Relaxed structures: Fm-3m LaSb(100) on Fm-3m Au(100)

2 cells of LaSb(100) on 5 of Au(100), with [010] along [01-3]; the film is strained by −0.6% and −0.6% in the plane and +0.4% along its normal. The learned potential PET-MAD placed the film on the substrate, for up to three pairs of terminations. DFT then relaxed up to 6 Å on each side of the interface, with the rest of the substrate held and the rest of the film rigid, and the same atoms of each slab alone.

The interface (30 Au, 8 La and 8 Sb atoms), relaxed in r2SCAN+rVV10:
46
Lattice="2.9074 5.8147 0 -5.8147 2.9074 0 0 0 35.84" pbc="T T F"
Au -1.451 1.448 6.613
Au -4.358 4.355 6.613
Au -1.451 4.355 6.613
Au 1.456 4.355 6.613
Au -1.451 7.262 6.613
Au -2.906 2.9 8.65
Au 0.001 2.9 8.65
Au -2.906 5.807 8.65
Au 0.001 5.807 8.65
Au -2.906 8.715 8.65
Au -1.447 1.457 10.718
Au -4.354 4.364 10.718
Au -1.447 4.364 10.718
Au 1.46 4.364 10.718
Au -1.447 7.271 10.718
Au -5.803 2.908 12.765
Au -2.905 2.907 12.765
Au 0.007 2.912 12.774
Au -2.897 5.824 12.764
Au 0.002 5.823 12.765
Au -1.531 1.432 14.796
Au -4.33 4.279 14.798
Au 1.548 4.39 14.797
Au -1.474 4.451 14.795
Au -1.446 7.272 15.003
Au 0.005 2.913 16.549
Au 0.042 0.083 17.007
Au -2.822 2.877 17.002
Au -0.022 5.74 17
Au -2.98 5.849 17.004
La 0.016 2.898 19.422
Sb -2.891 4.356 19.391
Sb 1.465 5.807 19.391
La -1.44 7.264 19.462
Sb 0.017 2.899 22.676
La -2.891 4.352 22.673
La 1.47 5.806 22.673
Sb -1.437 7.26 22.695
La 0.021 2.9 25.949
Sb -2.893 4.352 25.921
Sb 1.468 5.806 25.921
La -1.433 7.261 25.949
La -2.892 4.357 29.08
La 1.469 5.811 29.08
Sb 0.015 2.901 29.25
Sb -1.439 7.261 29.25

The strained slab of Fm-3m LaSb(100) alone (8 La and 8 Sb atoms), relaxed in r2SCAN+rVV10:
16
Lattice="2.9074 5.8147 0 -5.8147 2.9074 0 0 0 23.04" pbc="T T F"
Sb -2.888 4.35 6.588
Sb 1.473 5.804 6.588
La 0.02 2.898 6.706
La -1.434 7.259 6.706
Sb 0.02 2.896 9.899
La -2.886 4.349 9.864
La 1.475 5.802 9.865
Sb -1.433 7.257 9.899
Sb -2.889 4.346 13.136
Sb 1.472 5.8 13.136
La 0.024 2.894 13.164
La -1.429 7.255 13.164
La -2.888 4.351 16.294
La 1.473 5.804 16.294
Sb 0.019 2.894 16.464
Sb -1.435 7.255 16.464
